Relaxed surfaces of LiIr3O8 (C2/m)

Miller indices refer to the conventional cell with roughly a = 9.0 Å, b = 6.2 Å, c = 4.5 Å, beta = 89.0°. A slab's termination, or an adsorbate's site, needn't be the most stable one. Unless it was free, the lattice is the bulk crystal's, which may come from another functional.

A (201) slab (12 Ir, 4 Li and 32 O atoms), relaxed in r2SCAN:
48
Lattice="6.2086 0 0 3.1043 6.3025 0 0 0 26.4032" pbc="T T F"
O 6.209 0.055 7.106
O 6.209 6.171 7.145
O 4.58 4.384 8.316
O 7.837 4.384 8.316
Ir 4.633 6.298 8.292
Ir 7.784 6.298 8.292
O 1.651 1.881 8.371
O 4.557 1.881 8.371
Ir 3.104 3.151 8.542
Li 6.209 3.167 8.53
O 3.104 6.267 9.497
O 6.209 6.226 9.565
O 3.104 3.283 10.436
O 6.209 3.121 10.463
Ir 3.104 0.007 11.52
O 1.636 1.272 11.521
O 4.573 1.272 11.521
Li 3.104 6.296 11.535
O 4.744 5.04 11.621
O 7.673 5.04 11.621
Ir 4.667 3.152 11.66
Ir 7.75 3.152 11.66
O 3.104 3.173 12.839
O 6.209 3.067 12.894
O 3.104 0.126 13.509
O 6.209 0.019 13.564
Ir 1.563 0.041 14.744
Ir 4.645 0.041 14.744
O 4.744 4.456 14.782
O 7.673 4.456 14.782
O 1.468 1.92 14.883
O 4.74 1.92 14.883
Li 3.104 3.2 14.869
Ir 6.209 3.186 14.883
O 3.104 0.072 15.94
O 3.104 6.212 15.967
O 6.209 3.269 16.838
O 3.104 3.229 16.907
Li 3.104 0.025 17.873
Ir 6.209 0.042 17.861
O 1.453 1.312 18.032
O 4.756 1.312 18.032
Ir 1.575 3.198 18.111
Ir 4.633 3.198 18.111
O 4.58 5.111 18.087
O 7.837 5.111 18.087
O 3.104 3.138 19.297
O 6.209 3.325 19.258
